Relaxed structures from a DFT study of F on O's site in amorphous In-Zn oxide (In:Zn = 1:5)

They can include metastable forms and reference structures, such as a clean host or a free molecule. Learned potentials proposed many of the starting structures, and made any amorphous part.

A periodic cell (FIn12O77Zn60, charge +1), relaxed in r2SCAN:
150
Lattice="12.2209 0 0 0 12.2209 0 0 0 12.2209" pbc="T T T"
O 3.125 0.447 0.004
Zn 7.72 1.085 0.001
O 5.16 6.794 0.023
Zn 3.394 5.913 0.322
In 4.954 11.666 0.293
O 5.647 1.745 0.438
Zn 10.341 6.097 0.408
Zn 6.511 5.491 0.599
O 0.126 5.723 0.567
O 0.362 10.112 0.566
O 11.959 0.623 0.694
Zn 3.54 2.19 0.685
O 2.598 3.956 0.704
Zn 1.493 11.815 0.74
Zn 10.35 1.945 0.828
Zn 0.372 3.755 0.859
In 10.687 11.154 0.895
O 10.373 7.941 1.071
O 9.161 0.326 1.187
O 8.387 5.851 1.215
O 7.065 9.177 1.197
In 4.929 8.527 1.291
Zn 1.214 8.607 1.301
O 2.887 7.611 1.364
Zn 8.379 7.824 1.59
O 11.026 3.274 2.03
O 5.321 4.694 1.957
O 8.07 2.883 2.204
O 4.94 10.643 2.154
In 5.99 2.764 2.33
Zn 0.079 5.915 2.522
O 3.8 2.405 2.632
Zn 3.183 4.288 2.599
Zn 9.066 4.601 2.664
O 1.975 11.75 2.663
Zn 8.606 1.077 2.848
Zn 6.69 10.192 2.899
O 10.855 10.501 2.939
O 0.599 7.764 2.982
F 1.072 4.238 3.083
O 5.711 7.598 3.064
In 10.768 8.216 3.323
O 10.588 5.983 3.429
Zn 2.576 7.527 3.426
O 8.715 8.689 3.434
Zn 3.491 10.777 3.414
Zn 0.236 11.465 3.548
O 7.54 11.815 3.498
Zn 5.191 5.859 3.553
Zn 11.267 2.428 3.832
O 3.171 5.768 3.813
In 2.609 1.296 3.917
Zn 9.131 10.692 3.868
O 0.527 1.182 4.234
O 6.233 2.162 4.344
O 2.983 9.157 4.326
O 9.651 1.461 4.437
Zn 7.122 7.971 4.36
O 8.526 4.571 4.637
Zn 6.085 0.196 4.696
O 4.063 12.212 4.736
Zn 8.087 2.706 4.829
O 6.381 9.736 4.912
Zn 1.179 4.05 5.139
O 5.3 4.886 5.227
Zn 10.354 5.154 5.21
O 2.745 2.946 5.343
Zn 4.791 3.032 5.401
O 0.4 10.821 5.409
O 11.531 3.601 5.462
O 10.879 8.221 5.531
Zn 4.644 9.135 5.482
O 9.371 10.913 5.774
Zn 7.092 5.154 5.872
Zn 3.463 5.699 5.856
Zn 1.906 9.814 5.921
O 1.251 5.78 5.998
O 7.43 7.077 6.035
Zn 0.785 0.448 6.057
Zn 0.221 7.31 6.053
O 4.185 7.42 6.402
Zn 11.067 10.031 6.38
In 9.484 0.624 6.485
Zn 9.261 7.539 6.593
O 6.343 12.11 6.603
O 8.354 2.289 6.758
In 7.491 10.367 6.779
O 3.561 10.142 6.879
In 4.24 12.132 7.018
O 11.442 0.893 7.127
O 4.787 2.102 7.138
O 10.037 5.774 7.124
O 2.25 0.694 7.298
Zn 11.572 2.828 7.287
Zn 5.898 7.274 7.29
O 1.254 8.369 7.337
Zn 9 4.064 7.601
Zn 6.614 2.356 7.724
In 2.851 2.7 7.731
O 7.092 4.354 7.685
O 3.141 4.835 7.666
Zn 3.165 8.352 7.786
O 6.166 9.148 7.834
O 8.986 9.079 7.78
Zn 1.161 5.236 7.884
O 11.662 10.407 8.205
O 0.916 3.311 8.32
O 8.404 11.735 8.49
Zn 0.167 12.182 8.639
O 10.232 3.159 8.768
O 5.466 6.445 9.028
Zn 0.282 8.769 8.98
Zn 7.685 8.382 9.055
Zn 3.759 5.73 9.199
O 4.741 11.863 9.227
In 10.228 6.416 9.268
Zn 5.092 9.956 9.279
Zn 6.903 5.215 9.399
O 0.028 5.775 9.351
In 9.917 10.531 9.394
O 8.223 6.609 9.46
Zn 6.724 12.202 9.465
O 7.083 1.895 9.586
O 3.737 8.521 9.584
Zn 9.289 1.609 9.678
O 10.745 8.365 9.83
O 10.735 0.319 9.948
Zn 11.587 3.907 9.977
O 1.376 0.017 10.103
Zn 3.181 0.544 10.121
O 3.735 2.525 10.061
O 6.623 9.144 10.457
Zn 5.358 7.67 10.556
Zn 5.659 2.67 10.733
O 2.665 5.533 10.732
O 0.978 8.299 10.844
Zn 2.301 3.577 10.856
Zn 0.012 1.056 11.017
O 10.154 5.08 11.001
Zn 0.89 6.354 11.037
Zn 2.642 9.111 11.075
O 6.678 4.349 11.161
O 0.472 2.985 11.268
Zn 8.572 4.096 11.369
O 9.657 10.2 11.525
O 6.794 11.767 11.492
O 9.109 2.287 11.564
Zn 11.23 8.754 11.681
Zn 7.71 10.029 11.796
O 4.119 9.81 11.964

A periodic cell (FIn12O77Zn60, charge +1), relaxed in HSE06:
150
Lattice="12.2209 0 0 0 12.2209 0 0 0 12.2209" pbc="T T T"
O 3.12 0.439 0.012
Zn 7.709 1.102 0.011
O 5.144 6.8 0.018
Zn 3.373 5.925 0.305
In 4.908 11.639 0.318
O 5.641 1.791 0.436
Zn 10.333 6.098 0.412
O 0.119 5.738 0.55
Zn 6.476 5.477 0.572
O 0.342 10.091 0.589
O 11.955 0.597 0.667
Zn 3.559 2.199 0.663
O 2.593 3.958 0.693
Zn 10.367 1.949 0.809
Zn 0.433 3.766 0.82
Zn 1.478 11.809 0.757
In 10.686 11.156 0.929
O 10.361 7.931 1.093
O 9.176 0.344 1.166
O 8.353 5.858 1.202
O 7.052 9.172 1.211
In 4.925 8.513 1.299
Zn 1.193 8.581 1.316
O 2.881 7.61 1.369
Zn 8.373 7.832 1.603
O 11.122 3.257 1.966
O 5.31 4.695 1.96
O 8.042 2.91 2.233
O 4.919 10.633 2.163
In 5.969 2.773 2.329
Zn 0.044 5.893 2.508
O 3.79 2.4 2.622
Zn 3.18 4.284 2.598
Zn 8.956 4.675 2.699
O 1.967 11.743 2.675
Zn 8.572 1.076 2.804
Zn 6.665 10.199 2.906
O 0.581 7.736 2.99
O 10.849 10.501 2.96
F 1.079 4.261 3.11
O 5.702 7.614 3.075
In 10.764 8.201 3.328
O 10.555 5.972 3.417
Zn 2.566 7.526 3.431
Zn 3.478 10.773 3.429
Zn 5.18 5.869 3.55
O 8.717 8.676 3.454
O 7.558 11.809 3.501
Zn 0.24 11.454 3.587
Zn 11.365 2.473 3.759
O 3.173 5.77 3.814
In 2.63 1.293 3.914
Zn 9.114 10.645 3.894
O 0.565 1.178 4.251
O 9.708 1.535 4.3
O 6.23 2.147 4.326
O 2.971 9.156 4.344
Zn 7.101 8.004 4.389
Zn 6.093 0.179 4.708
O 8.511 4.58 4.659
O 4.062 12.21 4.742
Zn 8.076 2.718 4.781
O 6.386 9.775 4.932
Zn 1.203 4.061 5.159
O 5.298 4.88 5.217
Zn 10.363 5.124 5.199
O 2.76 2.937 5.34
Zn 4.805 3.027 5.407
O 11.552 3.586 5.462
O 10.884 8.214 5.514
Zn 4.647 9.164 5.504
O 0.385 10.83 5.453
O 9.379 10.976 5.794
Zn 7.069 5.141 5.905
Zn 3.482 5.71 5.86
Zn 1.899 9.814 5.93
O 1.251 5.787 6.016
O 7.403 7.055 6.029
Zn 0.859 0.446 6.074
Zn 0.223 7.318 6.072
In 9.684 0.718 6.227
O 4.181 7.439 6.407
Zn 11.031 10.002 6.419
Zn 9.24 7.504 6.568
O 6.348 12.151 6.624
O 8.428 2.227 6.698
O 3.556 10.165 6.889
In 7.526 10.44 6.856
In 4.258 12.139 7.035
O 11.509 0.921 7.117
O 4.811 2.103 7.143
O 10.052 5.76 7.107
O 2.304 0.712 7.317
Zn 11.625 2.854 7.32
Zn 5.893 7.302 7.293
O 1.238 8.386 7.356
Zn 9.024 4.036 7.566
Zn 6.683 2.217 7.68
In 2.892 2.713 7.717
O 7.12 4.261 7.669
O 3.161 4.843 7.668
O 9.02 9.059 7.713
Zn 3.153 8.373 7.78
O 6.18 9.167 7.816
Zn 1.181 5.235 7.897
O 11.622 10.403 8.24
O 0.977 3.318 8.326
O 8.25 11.517 8.675
Zn 0.127 12.169 8.653
O 10.246 3.163 8.762
O 5.48 6.438 9.021
Zn 7.715 8.415 9.023
Zn 0.26 8.782 9.004
Zn 3.774 5.737 9.202
In 10.219 6.436 9.247
Zn 6.918 5.202 9.336
O 0.006 5.783 9.336
Zn 5.094 9.932 9.262
O 4.714 11.837 9.252
O 8.222 6.611 9.355
In 9.902 10.534 9.445
O 7.099 1.85 9.584
O 3.75 8.494 9.576
Zn 6.671 12.159 9.588
Zn 9.265 1.631 9.677
O 10.697 0.331 9.921
O 10.718 8.366 9.859
Zn 11.544 3.943 10.002
O 1.352 0.016 10.098
Zn 3.156 0.544 10.117
O 3.736 2.52 10.071
O 6.648 9.135 10.448
Zn 5.399 7.661 10.55
Zn 5.671 2.676 10.71
O 2.651 5.538 10.717
Zn 2.28 3.583 10.805
O 0.975 8.308 10.847
Zn 12.214 1.056 11.001
O 10.122 5.121 10.985
Zn 0.876 6.366 11.014
O 6.679 4.363 11.122
Zn 2.66 9.085 11.059
O 0.458 2.988 11.231
Zn 8.562 4.11 11.381
O 9.096 2.306 11.569
O 9.66 10.207 11.572
O 6.753 11.763 11.595
Zn 11.216 8.772 11.706
Zn 7.697 10.028 11.811
O 4.113 9.785 11.985

A periodic cell (FIn12O77Zn60, charge -1), relaxed in r2SCAN:
150
Lattice="12.2209 0 0 0 12.2209 0 0 0 12.2209" pbc="T T T"
O 5.053 6.668 0.048
Zn 3.692 5.173 0.058
In 4.914 11.784 0.24
O 0.058 10.03 0.319
O 5.837 1.708 0.402
Zn 10.407 5.99 0.474
O 0.149 5.451 0.596
Zn 6.579 5.533 0.618
O 11.736 0.644 0.658
Zn 3.336 2.52 0.761
In 10.588 11.095 0.828
Zn 10.175 1.94 0.943
Zn 1.441 0.304 0.983
Zn 0.363 3.435 1.087
O 10.353 7.837 1.08
O 9.037 0.222 1.179
O 8.456 5.766 1.224
O 2.84 8.234 1.249
In 4.926 8.569 1.16
O 7.047 9.117 1.223
Zn 8.405 7.779 1.568
Zn 1.256 9.354 1.611
O 1.677 2.127 1.77
O 4.877 10.676 2.045
O 5.694 4.786 2.145
O 8.22 2.781 2.185
O 10.921 3.219 2.199
In 6.153 2.771 2.272
Zn 3.45 4.513 2.401
Zn 0.219 6.059 2.432
O 1.696 11.181 2.397
O 4.086 2.656 2.728
Zn 9.223 4.499 2.68
Zn 8.582 0.945 2.891
Zn 6.556 10.133 2.917
O 10.76 10.45 2.927
O 0.624 7.908 2.951
F 1.154 4.421 3.089
O 5.615 7.769 3.091
Zn 2.634 7.64 3.201
In 10.774 8.179 3.313
Zn 3.406 10.871 3.326
O 10.726 5.97 3.445
O 8.705 8.591 3.437
O 7.467 11.724 3.517
Zn 5.284 5.988 3.62
Zn 0.135 11.378 3.586
In 2.557 1.601 3.717
O 3.247 5.91 3.718
Zn 11.304 2.302 3.927
Zn 9.05 10.587 3.888
O 0.585 1.035 4.219
O 6.378 2.148 4.319
O 2.977 9.215 4.271
Zn 7.118 7.951 4.369
O 3.942 0.131 4.516
O 9.682 1.317 4.457
Zn 5.995 0.228 4.646
O 8.621 4.521 4.657
Zn 8.201 2.651 4.859
O 6.375 9.688 4.968
Zn 1.167 4.13 5.072
Zn 4.844 3.05 5.203
O 5.306 4.931 5.242
Zn 10.464 5.123 5.201
O 2.754 3.057 5.303
Zn 4.599 9.107 5.391
O 0.356 10.768 5.442
O 11.591 3.516 5.531
O 10.854 8.191 5.543
Zn 7.131 5.122 5.839
Zn 3.448 5.755 5.817
O 9.327 10.823 5.793
Zn 1.883 9.743 5.855
O 1.219 5.793 6.019
O 7.415 7.055 6.047
Zn 0.898 0.376 6.051
Zn 0.218 7.335 6.08
O 4.177 7.463 6.406
Zn 11.037 9.974 6.413
In 9.534 0.518 6.518
O 6.286 12.065 6.535
Zn 9.254 7.484 6.608
O 8.451 2.209 6.788
O 3.525 10.156 6.812
In 7.416 10.318 6.829
O 4.876 2.108 6.961
In 4.243 12.105 7.03
O 11.511 0.854 7.097
O 10.1 5.742 7.103
O 2.34 0.748 7.241
Zn 5.879 7.298 7.308
Zn 11.701 2.767 7.402
O 1.278 8.376 7.352
In 3 2.763 7.584
Zn 9.095 4.018 7.562
O 7.185 4.28 7.617
O 3.135 4.92 7.634
Zn 6.655 2.321 7.654
Zn 3.219 8.474 7.826
O 8.938 9.016 7.802
Zn 1.156 5.21 7.907
O 6.096 9.156 8.002
O 11.63 10.339 8.239
O 1.092 3.252 8.41
O 8.359 11.669 8.434
Zn 0.107 12.124 8.638
O 10.293 3.126 8.79
O 5.49 6.288 8.949
Zn 0.321 8.709 9.035
Zn 7.669 8.293 9.082
Zn 3.618 5.981 9.155
O 4.71 11.78 9.202
Zn 6.922 5.085 9.335
In 10.25 6.367 9.272
O 0.012 5.648 9.402
O 8.236 6.496 9.356
In 9.864 10.452 9.404
Zn 6.677 12.176 9.401
O 7.064 1.873 9.544
Zn 9.236 1.606 9.664
O 3.664 8.127 9.654
Zn 5.057 9.858 9.672
O 10.744 8.3 9.836
O 10.648 0.276 9.891
O 3.764 2.479 9.853
O 1.335 0.152 10.033
Zn 3.173 0.541 10.095
Zn 11.447 3.883 10.185
Zn 2.061 3.343 10.324
Zn 5.428 7.392 10.535
O 6.652 8.868 10.584
Zn 5.605 2.635 10.729
O 2.635 5.256 10.664
O 1.015 8.104 10.805
Zn 12.122 0.998 11.008
O 10.078 5.063 11.035
Zn 0.946 6.194 11.136
O 6.626 4.345 11.157
O 0.439 2.925 11.316
Zn 2.68 8.812 11.332
O 6.748 11.686 11.38
Zn 8.505 4.073 11.454
O 9.521 10.143 11.467
O 9.088 2.267 11.555
O 4.252 9.907 11.628
Zn 11.287 8.622 11.684
Zn 7.641 9.983 11.813
O 3.182 0.681 12.193
Zn 7.695 1.001 12.163

A periodic cell (FIn12O77Zn60, charge -1), relaxed in HSE06:
150
Lattice="12.2209 0 0 0 12.2209 0 0 0 12.2209" pbc="T T T"
O 5.066 6.693 0.038
Zn 3.677 5.218 0.061
O 0.041 10.025 0.329
In 4.902 11.747 0.25
O 5.797 1.742 0.42
Zn 10.409 5.986 0.471
O 11.741 0.635 0.643
O 0.147 5.457 0.587
Zn 6.567 5.523 0.598
Zn 3.387 2.46 0.78
In 10.592 11.097 0.843
Zn 10.181 1.926 0.927
Zn 1.437 0.294 0.999
Zn 0.38 3.433 1.065
O 10.348 7.828 1.088
O 9.05 0.225 1.176
O 8.457 5.743 1.205
In 4.93 8.56 1.171
O 7.048 9.099 1.223
O 2.848 8.236 1.258
Zn 8.41 7.767 1.579
Zn 1.243 9.341 1.609
O 1.698 2.12 1.768
O 4.877 10.66 2.048
O 5.698 4.791 2.133
O 8.193 2.766 2.184
O 10.921 3.221 2.166
In 6.137 2.792 2.286
Zn 3.402 4.511 2.406
Zn 0.207 6.054 2.426
O 1.68 11.163 2.4
Zn 9.204 4.485 2.671
O 4.082 2.677 2.75
Zn 8.552 0.93 2.877
Zn 6.55 10.115 2.922
O 10.755 10.447 2.934
O 0.615 7.902 2.951
F 1.145 4.417 3.097
O 5.623 7.772 3.096
Zn 2.63 7.656 3.213
In 10.774 8.173 3.313
Zn 3.396 10.865 3.317
O 10.72 5.975 3.44
O 8.71 8.58 3.446
O 7.468 11.704 3.521
Zn 5.26 5.984 3.598
Zn 0.138 11.365 3.607
In 2.562 1.609 3.72
O 3.236 5.919 3.724
Zn 11.333 2.32 3.892
Zn 9.044 10.56 3.907
O 0.6 1.037 4.213
O 6.376 2.137 4.314
O 2.98 9.223 4.292
O 9.699 1.341 4.401
Zn 7.115 7.96 4.387
O 3.929 0.139 4.478
Zn 5.98 0.218 4.646
O 8.619 4.512 4.649
Zn 8.194 2.649 4.846
O 6.385 9.693 4.989
Zn 1.171 4.139 5.084
Zn 4.843 3.046 5.209
O 5.305 4.926 5.227
Zn 10.462 5.113 5.188
O 2.747 3.05 5.309
Zn 4.601 9.128 5.419
O 11.592 3.51 5.521
O 10.857 8.192 5.532
O 0.353 10.779 5.467
Zn 7.122 5.112 5.839
Zn 3.464 5.76 5.82
O 9.331 10.86 5.809
Zn 1.887 9.759 5.869
Zn 0.929 0.387 6.046
O 1.21 5.796 6.03
O 7.408 7.034 6.044
Zn 0.221 7.346 6.09
In 9.623 0.562 6.4
O 4.172 7.471 6.414
Zn 11.023 9.96 6.432
O 6.267 12.067 6.536
Zn 9.245 7.47 6.603
O 8.478 2.173 6.77
O 3.526 10.176 6.83
In 7.425 10.351 6.861
O 4.88 2.111 6.971
O 11.541 0.866 7.087
O 10.112 5.739 7.092
In 4.256 12.107 7.075
O 2.37 0.756 7.238
Zn 5.878 7.312 7.304
Zn 11.713 2.777 7.406
O 1.267 8.393 7.361
Zn 9.106 4.014 7.546
Zn 6.679 2.278 7.646
In 3.012 2.765 7.581
O 7.199 4.242 7.602
O 3.143 4.915 7.634
Zn 3.207 8.479 7.823
O 8.954 9.018 7.768
Zn 1.166 5.208 7.908
O 6.105 9.159 7.99
O 11.604 10.337 8.26
O 1.111 3.255 8.395
O 8.287 11.588 8.517
Zn 0.082 12.115 8.643
O 10.296 3.129 8.781
O 5.504 6.297 8.951
Zn 7.692 8.306 9.06
Zn 0.309 8.723 9.053
Zn 3.645 5.965 9.155
O 4.703 11.771 9.23
Zn 6.935 5.091 9.303
In 10.254 6.374 9.261
O 8.251 6.498 9.287
O 0.006 5.653 9.391
In 9.847 10.467 9.418
O 7.061 1.859 9.547
Zn 6.666 12.16 9.473
O 3.68 8.135 9.645
Zn 9.222 1.618 9.661
Zn 5.059 9.843 9.661
O 10.729 8.295 9.842
O 10.631 0.287 9.873
O 3.756 2.48 9.87
O 1.323 0.159 10.022
Zn 3.159 0.546 10.107
Zn 11.432 3.9 10.182
Zn 2.051 3.362 10.307
Zn 5.454 7.413 10.528
O 6.683 8.885 10.563
Zn 5.612 2.647 10.727
O 2.633 5.268 10.655
O 1.018 8.114 10.807
Zn 12.112 1.001 10.995
O 10.069 5.087 11.017
O 6.638 4.356 11.132
Zn 0.942 6.204 11.122
O 0.428 2.93 11.3
Zn 2.699 8.789 11.331
Zn 8.512 4.085 11.474
O 9.53 10.154 11.48
O 6.736 11.7 11.451
O 9.074 2.275 11.557
O 4.277 9.876 11.642
Zn 11.257 8.639 11.687
Zn 7.643 9.988 11.824
O 3.188 0.634 12.201
Zn 7.675 1.033 12.205

A periodic cell (In12O78Zn60), relaxed in r2SCAN:
150
Lattice="12.2209 0 0 0 12.2209 0 0 0 12.2209" pbc="T T T"
O 5.21 6.802 0.121
In 4.962 11.692 0.245
O 0.188 10.136 0.334
Zn 10.397 6.073 0.433
O 5.588 1.654 0.469
Zn 6.547 5.395 0.535
O 11.912 0.675 0.642
O 0.125 5.695 0.582
Zn 3.341 6.133 0.605
Zn 1.366 11.789 0.611
Zn 10.28 1.958 0.713
O 2.375 3.504 0.722
Zn 3.442 1.947 0.869
Zn 0.337 3.703 0.875
In 10.633 11.17 0.857
O 9.098 0.329 1.072
O 10.341 7.937 1.064
O 2.87 8.177 1.06
O 8.41 5.822 1.153
In 5.009 8.626 1.213
O 7.105 9.231 1.293
Zn 8.386 7.798 1.587
Zn 1.221 9.165 1.648
O 10.851 3.329 1.899
O 5.484 4.584 1.892
O 4.89 10.676 2.095
In 5.93 2.672 2.383
O 8.02 2.797 2.357
O 1.728 11.001 2.401
Zn 9.161 4.532 2.546
Zn 2.799 4.026 2.594
Zn 0.275 5.856 2.567
O 3.144 5.925 2.59
Zn 8.707 0.992 2.792
O 3.776 2.306 2.796
O 10.795 10.479 2.895
O 0.647 7.804 2.978
Zn 6.601 10.271 2.958
O 5.54 7.679 3.103
O 0.931 4.095 3.154
Zn 5.059 5.833 3.287
Zn 2.653 7.637 3.253
In 10.782 8.138 3.266
O 10.666 5.969 3.362
Zn 3.406 10.848 3.354
O 8.702 8.58 3.485
Zn 0.199 11.428 3.538
O 7.58 11.83 3.548
Zn 11.589 2.57 3.653
Zn 9.084 10.531 3.868
O 0.749 1.092 4.135
O 9.92 1.523 4.185
Zn 7.011 7.985 4.337
O 2.986 9.159 4.316
O 6.224 2.215 4.442
In 2.79 1.493 4.496
O 8.511 4.653 4.544
Zn 8.166 2.763 4.603
Zn 6.128 0.244 4.734
O 4.141 12.13 4.674
O 6.367 9.793 4.965
Zn 1.138 4.21 5.084
O 5.139 5.095 5.106
Zn 10.368 5.149 5.111
O 0.293 10.759 5.405
Zn 4.942 3.224 5.538
O 2.871 3.352 5.496
O 11.532 3.604 5.465
O 10.898 8.163 5.488
Zn 4.611 9.174 5.467
Zn 7.026 5.22 5.713
O 9.346 10.926 5.757
Zn 1.851 9.777 5.865
Zn 0.74 0.326 6.038
O 1.452 5.886 5.986
O 7.345 7.109 6.025
Zn 0.287 7.338 6.007
In 9.697 0.687 6.081
Zn 3.545 5.737 6.165
Zn 10.96 9.925 6.43
O 8.465 2.225 6.539
O 4.178 7.524 6.469
Zn 9.226 7.459 6.484
O 6.365 12.21 6.659
O 2.407 0.901 6.789
O 3.479 10.199 6.858
In 7.489 10.414 6.868
O 10.06 5.738 7.033
O 11.474 0.929 7.08
In 4.277 12.11 7.085
O 4.811 2.14 7.167
Zn 11.58 2.875 7.273
O 1.24 8.422 7.33
Zn 8.997 4.037 7.423
O 7.062 4.215 7.427
Zn 5.889 7.384 7.362
Zn 6.744 2.088 7.529
O 9.002 9.014 7.65
In 2.919 2.815 7.812
Zn 1.194 5.284 7.896
Zn 3.155 8.503 7.856
O 3.16 4.98 7.959
O 6.13 9.24 7.993
O 0.942 3.345 8.236
O 11.59 10.396 8.223
O 8.263 11.523 8.622
Zn 12.195 12.193 8.64
O 10.18 3.187 8.712
O 5.498 6.365 9.001
Zn 7.777 8.346 9.005
Zn 0.274 8.773 8.999
Zn 6.882 5.064 9.138
In 10.234 6.417 9.19
O 8.21 6.485 9.218
O 4.682 11.79 9.25
O 0.043 5.803 9.335
Zn 3.637 6.112 9.448
In 9.869 10.495 9.449
O 7.066 1.845 9.479
Zn 6.656 12.137 9.499
Zn 9.217 1.644 9.633
O 3.696 8.205 9.656
Zn 5.103 9.813 9.658
O 10.68 8.357 9.82
O 1.337 0.234 9.902
O 10.651 0.35 9.94
Zn 11.54 3.955 9.928
O 3.702 2.521 10.018
Zn 3.171 0.539 10.126
Zn 5.617 2.703 10.568
Zn 5.683 7.397 10.605
O 6.83 8.921 10.556
O 0.981 8.269 10.763
Zn 12.199 1.15 10.958
Zn 2.327 3.591 10.971
O 6.654 4.344 11.009
O 10.147 5.147 10.953
O 2.7 5.561 11.05
Zn 0.872 6.349 11.097
O 0.396 3.042 11.185
Zn 8.559 4.186 11.24
Zn 2.724 8.846 11.286
O 8.992 2.349 11.513
O 9.631 10.177 11.532
O 6.806 11.736 11.473
O 4.38 9.86 11.625
Zn 11.281 8.712 11.672
Zn 7.735 10.029 11.85
O 3.048 0.312 12.186
Zn 7.634 1.126 12.175
